Relaxed structures from a DFT study of interstitial O near the interface of amorphous HfO2 on amorphous InGaZn4O7

They can include metastable forms and reference structures, such as a clean host or a free molecule. Learned potentials proposed many of the starting structures, and made any amorphous part.

A periodic cell (Ga11Hf40In11O158Zn44), relaxed in r2SCAN:
264
Lattice="11 0 0 0 11 0 0 0 26.5684" pbc="T T T"
O 4.395 8.603 0.151
O 10.953 7.111 0.56
O 2.949 6.471 0.677
In 1.468 2.513 0.844
O 6.779 8.961 0.92
O 9.719 9.491 0.88
Zn 7.344 7.101 1.113
Zn 0.154 10.781 1.055
O 6.176 5.543 1.319
Zn 5.907 1.786 1.431
O 1.285 4.471 1.481
Zn 2.86 8.359 1.456
O 1.866 9.96 1.469
O 5.175 10.972 1.531
In 7.993 10.507 1.588
O 10.857 1.569 2.027
Zn 4.43 6.014 1.976
Zn 3.327 0.056 2.145
Zn 10.166 7.925 2.177
O 7.801 1.438 2.316
O 2.626 1.856 2.473
Zn 5.539 9.135 2.504
O 5.406 3.234 2.587
O 8.904 4.125 2.675
Zn 6.929 4.362 2.694
Ga 9.3 2.36 2.773
O 8.425 7.255 2.786
O 4.241 7.799 2.884
Zn 1.474 5.178 3.22
O 3.454 5.416 3.614
O 7.047 9.955 3.58
Zn 0.986 1.84 3.712
In 3.734 3.211 3.733
O 0.116 6.51 3.655
O 10.256 9.179 3.91
O 3.987 10.586 4.006
In 9.048 5.711 4.12
Zn 5.788 0.24 4.37
O 1.719 3.524 4.443
Zn 8.209 8.689 4.447
O 9.957 1.882 4.516
O 7.096 4.885 4.62
Ga 3.616 7.048 4.604
O 2.188 8.361 4.566
Zn 10.135 10.945 4.717
Ga 0.402 7.962 4.765
O 5.028 2.06 5.029
O 1.266 0.302 5.089
Ga 2.736 10.038 5.163
Zn 6.367 3.363 5.458
O 8.274 7.205 5.67
O 5.044 7.381 5.72
Zn 1.044 4.695 5.91
O 10.047 4.969 5.865
Zn 9.558 3.074 6.1
Zn 6.531 6.149 6.088
O 8.894 10.402 6.106
O 2.374 6.109 6.243
O 6.007 10.848 6.377
Ga 1.178 1.36 6.635
O 0.09 7.949 6.573
O 7.765 2.429 6.727
Zn 5.365 8.99 6.738
Zn 4.673 1.304 6.762
Ga 7.685 0.51 6.933
O 0.453 3.003 6.921
O 5.353 4.509 6.857
O 3.29 9.499 6.88
In 9.464 6.587 7.326
O 2.849 1.14 7.393
Zn 3.713 5.313 7.432
Zn 10.197 9.579 7.368
Zn 1.993 7.689 7.53
O 0.097 0.315 7.708
O 7.623 5.543 7.966
O 6.349 8.359 8.348
In 6.584 3.666 8.399
O 5.233 2.03 8.491
Ga 2.66 10.476 8.461
O 7.7 0.284 8.747
Zn 0.639 3.895 8.708
O 10.685 5.58 8.727
O 2.607 4.156 8.825
O 3.498 6.926 8.809
O 9.399 8.406 8.751
O 1.457 9.106 8.834
Zn 3.318 2.374 9.191
Ga 0.232 0.949 9.442
Zn 4.634 8.383 9.446
Zn 5.741 0.562 9.622
In 6.726 6.478 9.601
O 4.191 10.273 9.586
O 2.036 0.798 9.827
O 10.672 2.621 9.816
In 7.705 9.361 9.802
O 5.338 4.906 10.006
In 10.944 8.964 10.309
Zn 8.268 1.371 10.418
O 7.368 3.138 10.388
In 3.275 5.526 10.378
O 10.098 10.9 10.387
Ga 10.281 5.93 10.46
O 8.425 6.14 10.868
O 6.037 8.014 10.859
O 4.073 2.111 11.024
O 6.899 0.005 11.093
O 0.537 7.129 11.058
Zn 5.575 3.363 11.339
In 3.31 0.009 11.523
O 8.936 8.884 11.504
Zn 8.406 4.284 11.626
O 10.403 4.573 11.724
Zn 10.757 2.651 11.782
O 1.574 9.805 11.919
O 2.255 4.595 11.973
O 3.715 6.883 12.079
Zn 2.064 7.962 12.153
Zn 9.402 10.651 12.248
O 9.063 1.622 12.287
Zn 2.718 2.679 12.369
Zn 8.296 7.393 12.539
Ga 5.153 7.976 12.587
O 4.689 9.768 12.572
Zn 6.355 10.813 12.938
O 1.009 1.836 12.968
O 5.158 4.03 13.139
Zn 0.498 5.485 13.097
Zn 3.51 5.151 13.402
O 6.546 7.045 13.409
O 3.672 0.976 13.461
O 8.163 4.121 13.548
Zn 1.038 10.885 13.685
O 6.505 1.647 13.777
O 1.387 7.14 13.754
Ga 8.243 2.294 13.857
O 9.568 6.651 13.853
O 10.19 10.002 13.885
Zn 6.483 5.109 13.964
O 2.932 3.297 14.345
Zn 10.717 8.148 14.291
O 7.125 9.615 14.273
O 10.88 4.224 14.616
Zn 4.08 10.291 14.604
Hf 4.77 2.274 14.677
O 4.507 8.225 14.693
O 2.191 9.75 14.885
Hf 1.147 2.716 14.992
O 9.278 1.533 15.169
Hf 9.268 5.26 15.344
O 3.402 5.805 15.313
Hf 2.54 7.764 15.427
Hf 8.702 10.369 15.356
Hf 6.487 7.859 15.523
O 0.933 0.863 15.578
O 7.256 5.9 15.601
O 2.031 5.736 15.915
O 4.732 0.711 16.007
O 5.065 3.763 16.075
O 0.571 8.135 16.114
O 8.454 8.357 16.07
O 8.191 3.767 16.236
O 7.483 0.508 16.519
O 10.127 10.098 16.703
O 1.923 3.174 16.824
Hf 1.231 10.283 16.842
O 5.396 6.587 17.021
O 5.857 9.129 16.988
O 9.84 6.058 17.094
Hf 8.721 2.065 17.224
Hf 3.366 4.606 17.205
O 2.869 8.735 17.205
Hf 6.599 4.717 17.386
Hf 10.035 8.064 17.44
Hf 5.819 0.088 17.657
O 10.291 3.545 18.031
O 1.902 0.646 18.095
Hf 4.471 7.918 18.205
O 10.142 1.082 18.339
O 7.243 2.863 18.333
Hf 0.91 2.282 18.524
O 4.908 4.265 18.541
O 3.079 6.231 18.452
O 0.278 9.377 18.65
O 7.71 5.797 18.729
O 8.706 8.653 18.908
O 7.5 0.29 18.984
O 4.724 9.874 18.97
O 5.081 1.483 19.211
O 2.337 3.814 19.19
Hf 9.595 5.101 19.184
O 0.309 6.819 19.341
Hf 9.357 10.59 19.557
O 5.637 7.416 19.851
Hf 4.198 3.219 20.119
Hf 1.858 5.671 20.128
Hf 7.218 1.973 20.313
Hf 7.661 7.676 20.317
O 8.67 3.613 20.362
Hf 1.054 8.759 20.373
O 0.646 1.989 20.531
O 2.391 10.295 20.573
Hf 4.352 10.954 20.565
O 2.724 7.564 20.717
O 10.951 4.652 20.751
O 8.983 1.098 20.855
O 8.982 6.383 20.946
O 5.913 3.396 21.121
O 10.877 10.33 21.055
O 3.338 1.653 21.2
O 3.575 4.962 21.233
O 8.358 9.498 21.284
O 6.169 0.501 21.425
Hf 10.017 2.723 21.574
Hf 4.693 7.365 21.691
Hf 1.585 0.7 21.855
O 4.705 9.432 21.907
O 10.96 7.966 22.063
O 6.71 7.981 22.18
O 1.404 5.902 22.346
Hf 10.221 5.878 22.483
O 5.766 5.869 22.647
O 7.869 2.525 22.677
Hf 6.59 10.033 22.727
Hf 9.893 9.857 22.853
O 10.837 1.127 22.957
O 1.728 3.213 22.955
Hf 6.549 4.051 22.986
O 1.621 9.714 23.022
O 10.303 3.919 23.212
Hf 2.945 4.638 23.173
O 3.587 7.265 23.39
O 8.287 5.471 23.461
Hf 1.558 7.696 23.45
O 4.631 3.459 23.64
O 8.285 10.871 23.564
O 2.369 0.969 23.8
O 8.846 8.249 23.785
Hf 7.114 7.064 24.106
O 5.729 0.577 24.234
Hf 0.536 2.448 24.495
O 10.974 6.715 24.485
O 6.061 8.877 24.52
Hf 7.763 1.493 24.66
O 10.771 9.68 24.757
Hf 4.065 1.862 24.862
Zn 9.142 4.128 24.909
O 2.471 5.653 24.884
O 7.183 3.559 24.985
Hf 1.838 10.412 25.022
O 9.546 2.08 25.124
O 5.603 6.099 25.264
O 2.147 8.392 25.285
Hf 3.913 7.144 25.49
O 2.401 2.903 25.58
Hf 9.857 8.09 25.644
O 10.989 4.094 25.747
O 3.668 0.01 25.78
O 8.192 6.996 25.92
O 0.82 0.876 26.062
Hf 5.563 10.168 26.072
O 7.286 0.379 26.323
Zn 5.906 4.386 26.274
O 5.106 2.591 26.388
Hf 1.091 5.639 26.41

A periodic cell (Ga11Hf40In11O158Zn44), relaxed in r2SCAN:
264
Lattice="11 0 0 0 11 0 0 0 26.5684" pbc="T T T"
O 4.395 8.603 0.151
O 10.953 7.111 0.56
O 2.949 6.47 0.677
In 1.468 2.512 0.844
O 6.778 8.961 0.92
O 9.719 9.49 0.88
Zn 7.344 7.1 1.113
Zn 0.154 10.78 1.054
O 6.176 5.543 1.319
Zn 5.907 1.786 1.431
O 1.285 4.471 1.481
Zn 2.859 8.358 1.456
O 1.866 9.96 1.47
O 5.175 10.971 1.531
In 7.993 10.506 1.588
O 10.857 1.569 2.027
Zn 4.43 6.013 1.976
Zn 3.327 0.056 2.145
Zn 10.166 7.925 2.177
O 7.801 1.438 2.315
O 2.626 1.855 2.473
Zn 5.539 9.135 2.504
O 5.406 3.234 2.587
O 8.904 4.124 2.675
Zn 6.929 4.362 2.694
Ga 9.3 2.359 2.773
O 8.425 7.255 2.786
O 4.241 7.798 2.884
Zn 1.474 5.177 3.22
O 3.454 5.416 3.614
O 7.047 9.955 3.58
Zn 0.986 1.84 3.712
In 3.734 3.211 3.733
O 0.116 6.509 3.655
O 10.256 9.179 3.91
O 3.987 10.585 4.006
In 9.048 5.711 4.12
Zn 5.788 0.24 4.37
O 1.719 3.523 4.443
Zn 8.209 8.688 4.447
O 9.957 1.882 4.515
O 7.096 4.885 4.62
Ga 3.616 7.047 4.604
O 2.188 8.36 4.566
Zn 10.135 10.945 4.717
Ga 0.402 7.962 4.765
O 5.028 2.06 5.029
O 1.266 0.301 5.089
Ga 2.736 10.037 5.163
Zn 6.367 3.362 5.458
O 8.275 7.204 5.67
O 5.044 7.381 5.719
Zn 1.044 4.694 5.911
O 10.047 4.968 5.865
Zn 9.558 3.074 6.1
Zn 6.531 6.149 6.088
O 8.894 10.402 6.106
O 2.374 6.108 6.243
O 6.007 10.848 6.377
Ga 1.178 1.36 6.635
O 0.09 7.949 6.573
O 7.765 2.428 6.727
Zn 5.365 8.99 6.738
Zn 4.673 1.303 6.762
Ga 7.685 0.51 6.933
O 0.453 3.002 6.92
O 5.353 4.509 6.856
O 3.29 9.499 6.88
In 9.464 6.586 7.326
O 2.849 1.14 7.394
Zn 3.713 5.312 7.431
Zn 10.197 9.578 7.368
Zn 1.993 7.688 7.53
O 0.099 0.314 7.708
O 7.623 5.543 7.966
O 6.349 8.359 8.348
In 6.584 3.666 8.399
O 5.233 2.03 8.491
Ga 2.659 10.475 8.461
O 7.7 0.283 8.747
Zn 0.639 3.895 8.708
O 10.685 5.58 8.727
O 2.607 4.155 8.825
O 3.498 6.925 8.809
O 9.399 8.405 8.751
O 1.458 9.104 8.835
Zn 3.318 2.374 9.19
Ga 0.232 0.948 9.443
Zn 4.634 8.383 9.446
Zn 5.741 0.562 9.622
In 6.726 6.478 9.602
O 4.191 10.272 9.586
O 2.036 0.797 9.828
O 10.672 2.62 9.816
In 7.705 9.36 9.802
O 5.338 4.906 10.006
In 10.944 8.963 10.309
Zn 8.268 1.371 10.418
O 7.368 3.137 10.388
In 3.275 5.526 10.377
O 10.098 10.9 10.387
Ga 10.281 5.929 10.46
O 8.425 6.139 10.868
O 6.037 8.013 10.859
O 4.073 2.111 11.024
O 6.899 0.004 11.093
O 0.537 7.128 11.058
Zn 5.576 3.363 11.339
In 3.31 0.008 11.523
O 8.936 8.883 11.504
Zn 8.406 4.284 11.626
O 10.403 4.572 11.724
Zn 10.757 2.65 11.782
O 1.574 9.805 11.919
O 2.255 4.594 11.973
O 3.715 6.882 12.079
Zn 2.064 7.962 12.153
Zn 9.402 10.65 12.247
O 9.063 1.622 12.287
Zn 2.718 2.679 12.369
Zn 8.296 7.393 12.539
Ga 5.153 7.976 12.586
O 4.689 9.768 12.572
Zn 6.354 10.813 12.938
O 1.009 1.835 12.968
O 5.158 4.03 13.139
Zn 0.498 5.485 13.097
Zn 3.51 5.151 13.402
O 6.546 7.045 13.409
O 3.672 0.975 13.461
O 8.163 4.121 13.548
Zn 1.038 10.885 13.685
O 6.505 1.647 13.777
O 1.387 7.14 13.754
Ga 8.243 2.293 13.857
O 9.568 6.651 13.853
O 10.19 10.002 13.885
Zn 6.483 5.109 13.964
O 2.932 3.297 14.345
Zn 10.717 8.147 14.291
O 7.125 9.615 14.273
O 10.88 4.224 14.616
Zn 4.079 10.291 14.604
Hf 4.77 2.273 14.677
O 4.507 8.225 14.693
O 2.191 9.75 14.885
Hf 1.147 2.716 14.992
O 9.278 1.532 15.169
Hf 9.268 5.26 15.344
O 3.402 5.805 15.313
Hf 2.54 7.764 15.427
Hf 8.702 10.369 15.356
Hf 6.486 7.859 15.523
O 0.933 0.863 15.578
O 7.256 5.9 15.601
O 2.031 5.736 15.914
O 4.732 0.71 16.007
O 5.064 3.763 16.075
O 0.571 8.135 16.114
O 8.454 8.357 16.07
O 8.191 3.766 16.236
O 7.483 0.508 16.519
O 10.127 10.098 16.703
O 1.923 3.173 16.824
Hf 1.231 10.282 16.842
O 5.396 6.587 17.021
O 5.857 9.129 16.988
O 9.84 6.058 17.094
Hf 8.721 2.064 17.224
Hf 3.365 4.606 17.205
O 2.869 8.735 17.205
Hf 6.599 4.717 17.386
Hf 10.034 8.064 17.439
Hf 5.819 0.088 17.657
O 10.291 3.545 18.032
O 1.902 0.646 18.095
Hf 4.471 7.917 18.205
O 10.142 1.082 18.339
O 7.243 2.863 18.333
Hf 0.91 2.282 18.523
O 4.908 4.264 18.541
O 3.079 6.23 18.451
O 0.278 9.377 18.65
O 7.709 5.797 18.729
O 8.705 8.652 18.908
O 7.5 0.29 18.984
O 4.725 9.874 18.97
O 5.08 1.482 19.211
O 2.337 3.813 19.189
Hf 9.594 5.101 19.185
O 0.31 6.819 19.341
Hf 9.357 10.59 19.557
O 5.636 7.416 19.851
Hf 4.197 3.219 20.119
Hf 1.858 5.671 20.128
Hf 7.218 1.973 20.313
Hf 7.661 7.675 20.317
O 8.67 3.613 20.363
Hf 1.053 8.758 20.373
O 0.646 1.988 20.531
O 2.391 10.295 20.573
Hf 4.352 10.953 20.565
O 2.724 7.564 20.717
O 10.951 4.651 20.751
O 8.983 1.098 20.855
O 8.982 6.382 20.946
O 5.912 3.396 21.121
O 10.877 10.33 21.055
O 3.337 1.652 21.2
O 3.575 4.961 21.233
O 8.358 9.498 21.284
O 6.168 0.5 21.425
Hf 10.017 2.722 21.574
Hf 4.692 7.364 21.691
Hf 1.585 0.699 21.855
O 4.705 9.432 21.907
O 10.959 7.966 22.064
O 6.71 7.981 22.18
O 1.404 5.901 22.346
Hf 10.221 5.878 22.483
O 5.766 5.869 22.648
O 7.868 2.524 22.677
Hf 6.59 10.032 22.727
Hf 9.893 9.857 22.853
O 10.837 1.127 22.957
O 1.727 3.212 22.955
Hf 6.549 4.051 22.986
O 1.621 9.713 23.022
O 10.302 3.919 23.212
Hf 2.944 4.637 23.173
O 3.586 7.265 23.39
O 8.287 5.47 23.46
Hf 1.557 7.696 23.45
O 4.631 3.459 23.64
O 8.284 10.871 23.564
O 2.369 0.968 23.8
O 8.846 8.249 23.785
Hf 7.114 7.064 24.106
O 5.728 0.577 24.234
Hf 0.536 2.448 24.495
O 10.974 6.714 24.485
O 6.061 8.877 24.52
Hf 7.763 1.492 24.66
O 10.77 9.68 24.757
Hf 4.065 1.862 24.861
Zn 9.141 4.128 24.909
O 2.471 5.653 24.884
O 7.183 3.559 24.985
Hf 1.838 10.412 25.022
O 9.546 2.079 25.124
O 5.602 6.099 25.264
O 2.146 8.392 25.285
Hf 3.913 7.144 25.49
O 2.4 2.903 25.58
Hf 9.857 8.089 25.644
O 10.989 4.094 25.747
O 3.668 0.01 25.78
O 8.192 6.995 25.92
O 0.82 0.876 26.062
Hf 5.563 10.167 26.072
O 7.286 0.379 26.323
Zn 5.906 4.386 26.274
O 5.105 2.591 26.388
Hf 1.09 5.638 26.41

A periodic cell (Ga11Hf40In11O158Zn44, charge +1, net moment 1 μB), relaxed in r2SCAN:
264
Lattice="11 0 0 0 11 0 0 0 26.5684" pbc="T T T"
O 4.37 8.616 0.15
O 10.941 7.105 0.552
O 2.941 6.47 0.665
In 1.46 2.506 0.848
O 6.764 8.965 0.918
O 9.709 9.487 0.876
Zn 7.333 7.107 1.123
Zn 0.146 10.778 1.059
O 6.172 5.543 1.316
Zn 5.902 1.791 1.428
O 1.283 4.468 1.48
Zn 2.849 8.36 1.466
O 1.854 9.96 1.486
O 5.163 10.978 1.529
In 7.984 10.506 1.587
O 10.855 1.562 2.029
Zn 4.423 6.011 1.967
Zn 3.318 0.054 2.155
Zn 10.169 7.922 2.179
O 7.798 1.435 2.319
O 2.625 1.856 2.473
Zn 5.532 9.139 2.513
O 5.412 3.235 2.589
O 8.909 4.122 2.675
Zn 6.936 4.366 2.688
Ga 9.299 2.356 2.776
O 8.427 7.252 2.786
O 4.238 7.794 2.876
Zn 1.474 5.171 3.221
O 3.454 5.413 3.61
O 7.048 9.95 3.58
Zn 0.988 1.838 3.714
In 3.738 3.209 3.731
O 0.12 6.507 3.652
O 10.264 9.174 3.907
O 3.998 10.575 4.006
In 9.06 5.705 4.12
Zn 5.795 0.246 4.366
O 1.724 3.518 4.446
Zn 8.214 8.677 4.436
O 9.964 1.878 4.517
O 7.107 4.885 4.616
Ga 3.626 7.042 4.598
O 2.198 8.352 4.571
Zn 10.15 10.941 4.709
Ga 0.411 7.958 4.764
O 5.032 2.059 5.032
O 1.282 0.3 5.09
Ga 2.746 10.03 5.165
Zn 6.371 3.364 5.443
O 8.294 7.2 5.672
O 5.057 7.378 5.71
Zn 1.062 4.685 5.916
O 10.066 4.964 5.871
Zn 9.575 3.07 6.097
Zn 6.548 6.151 6.078
O 8.914 10.404 6.106
O 2.389 6.095 6.255
O 6.018 10.847 6.373
Ga 1.203 1.355 6.637
O 0.111 7.945 6.575
O 7.777 2.426 6.722
Zn 5.385 8.989 6.718
Zn 4.689 1.305 6.769
Ga 7.698 0.509 6.918
O 0.467 2.993 6.934
O 5.376 4.51 6.861
O 3.297 9.491 6.885
In 9.495 6.576 7.324
O 2.87 1.138 7.408
Zn 3.733 5.303 7.439
Zn 10.209 9.572 7.357
Zn 2.011 7.676 7.53
O 0.151 0.283 7.714
O 7.665 5.522 7.966
O 6.376 8.345 8.325
In 6.617 3.649 8.378
O 5.255 2.022 8.507
Ga 2.675 10.461 8.466
O 7.714 0.277 8.733
Zn 0.655 3.902 8.714
O 9.429 8.393 8.749
O 10.72 5.601 8.762
O 3.524 6.906 8.813
O 2.625 4.145 8.858
O 1.503 9.068 8.873
Zn 3.336 2.357 9.197
Ga 0.26 0.94 9.44
Zn 4.661 8.368 9.407
Zn 5.779 0.534 9.609
In 6.761 6.452 9.585
O 4.223 10.259 9.585
O 2.058 0.774 9.841
O 10.699 2.612 9.82
In 7.735 9.345 9.772
O 5.363 4.898 10.011
In 10.961 8.955 10.308
Zn 8.299 1.383 10.377
O 7.403 3.139 10.373
In 3.315 5.513 10.39
O 10.109 10.889 10.361
Ga 10.286 5.93 10.491
O 6.084 7.997 10.829
O 8.431 6.119 10.899
O 4.079 2.099 11.044
O 6.958 10.992 11.091
O 0.507 7.139 11.164
Zn 5.609 3.335 11.303
O 8.946 8.861 11.494
In 3.349 10.986 11.518
Zn 8.427 4.261 11.651
Zn 10.787 2.646 11.779
O 10.434 4.573 11.753
O 2.307 4.615 12.035
O 1.61 9.804 11.954
O 3.728 6.907 12.069
Zn 2.097 7.965 12.162
Zn 9.337 10.673 12.183
O 9.084 1.658 12.269
Zn 2.75 2.675 12.388
Zn 8.26 7.393 12.544
Ga 5.2 7.964 12.514
O 4.75 9.748 12.566
Zn 6.414 10.769 12.939
O 1.03 1.867 13.004
O 5.215 3.963 13.109
Zn 0.643 5.446 13.061
Zn 3.619 5.135 13.446
O 6.512 7.027 13.438
O 3.69 0.92 13.476
O 8.205 4.117 13.585
Zn 1.064 10.915 13.716
O 6.568 1.586 13.791
O 1.374 7.187 13.828
O 10.21 10.068 13.776
Ga 8.289 2.274 13.864
O 9.519 6.754 13.94
Zn 6.475 5.064 14.019
Zn 10.737 8.236 14.007
O 7.273 9.579 14.252
O 2.996 3.238 14.379
O 10.982 4.322 14.65
Zn 4.049 10.295 14.617
Hf 4.834 2.232 14.654
O 4.543 8.321 14.751
O 2.123 9.699 14.938
Hf 1.192 2.743 15.009
O 9.312 1.492 15.183
O 3.477 5.814 15.216
Hf 9.286 5.269 15.334
Hf 2.692 7.697 15.383
Hf 8.795 10.287 15.367
O 7.27 5.902 15.628
Hf 6.491 7.84 15.554
O 1.007 0.913 15.66
O 4.785 0.705 16.022
O 5.196 3.769 15.977
O 8.234 3.752 16.224
O 8.378 8.396 16.24
O 10.514 9.604 16.294
O 0.733 7.496 16.378
O 7.59 0.377 16.574
O 1.345 6.32 16.56
O 1.928 3.404 16.816
Hf 1.386 10.336 16.934
Hf 3.489 4.735 16.966
O 5.359 6.571 17.017
O 5.843 9.101 17.028
Hf 8.745 2.045 17.21
O 9.729 6.033 17.157
O 2.863 8.764 17.193
Hf 6.628 4.684 17.382
Hf 9.968 8.024 17.535
Hf 5.852 0.068 17.679
O 2.015 0.76 18.129
O 10.231 3.46 18.092
O 10.17 0.892 18.16
Hf 4.465 7.934 18.221
O 7.242 2.838 18.311
O 3.041 6.213 18.336
O 4.851 4.234 18.428
Hf 0.935 2.35 18.532
O 0.281 9.411 18.608
O 7.642 5.787 18.763
O 7.465 0.279 19.035
O 8.712 8.682 18.957
O 4.691 9.899 18.961
O 5.085 1.498 19.219
Hf 9.514 5.085 19.221
O 2.241 3.785 19.33
O 0.274 6.867 19.341
Hf 9.34 10.63 19.599
O 5.621 7.435 19.848
Hf 4.153 3.235 20.064
Hf 1.806 5.663 20.128
Hf 7.161 1.986 20.328
O 8.609 3.639 20.385
Hf 7.627 7.707 20.363
Hf 1.028 8.76 20.364
O 0.567 1.964 20.495
O 2.722 7.577 20.62
O 2.355 10.306 20.56
Hf 4.319 10.975 20.563
O 8.963 1.146 20.825
O 10.905 4.67 20.754
O 8.954 6.403 20.943
O 5.86 3.429 21.096
O 10.842 10.33 21.061
O 3.295 1.674 21.171
O 3.569 5.028 21.198
O 8.313 9.521 21.307
O 6.124 0.527 21.447
Hf 9.987 2.752 21.587
Hf 4.651 7.361 21.683
Hf 1.551 0.712 21.844
O 4.676 9.441 21.888
O 10.934 7.979 22.061
O 6.67 7.988 22.193
O 1.384 5.932 22.314
Hf 10.182 5.906 22.503
O 7.831 2.531 22.656
O 5.722 5.877 22.652
Hf 6.542 10.051 22.746
O 10.808 1.161 22.94
O 1.703 3.247 22.94
Hf 9.858 9.855 22.87
Hf 6.516 4.061 22.972
O 1.601 9.727 23.015
Hf 2.934 4.665 23.147
O 10.276 3.948 23.219
O 8.25 5.486 23.446
O 3.548 7.292 23.374
Hf 1.52 7.712 23.463
O 4.602 3.468 23.626
O 8.256 10.883 23.566
O 2.337 0.992 23.787
O 8.822 8.248 23.785
Hf 7.08 7.07 24.119
O 5.705 0.579 24.235
Hf 0.52 2.468 24.491
O 10.941 6.717 24.474
O 6.027 8.884 24.525
Hf 7.737 1.503 24.666
O 10.751 9.676 24.752
Hf 4.041 1.88 24.862
Zn 9.116 4.137 24.917
O 2.442 5.671 24.859
O 7.161 3.573 24.97
Hf 1.819 10.429 25.015
O 9.525 2.09 25.108
O 5.572 6.108 25.265
O 2.121 8.408 25.288
Hf 3.888 7.164 25.486
O 2.379 2.916 25.581
O 10.966 4.1 25.747
Hf 9.834 8.091 25.655
O 3.643 0.025 25.774
O 8.171 6.994 25.921
O 0.797 0.882 26.056
Hf 5.539 10.18 26.082
O 7.269 0.391 26.325
Zn 5.891 4.394 26.273
O 5.094 2.596 26.381
Hf 1.082 5.631 26.413
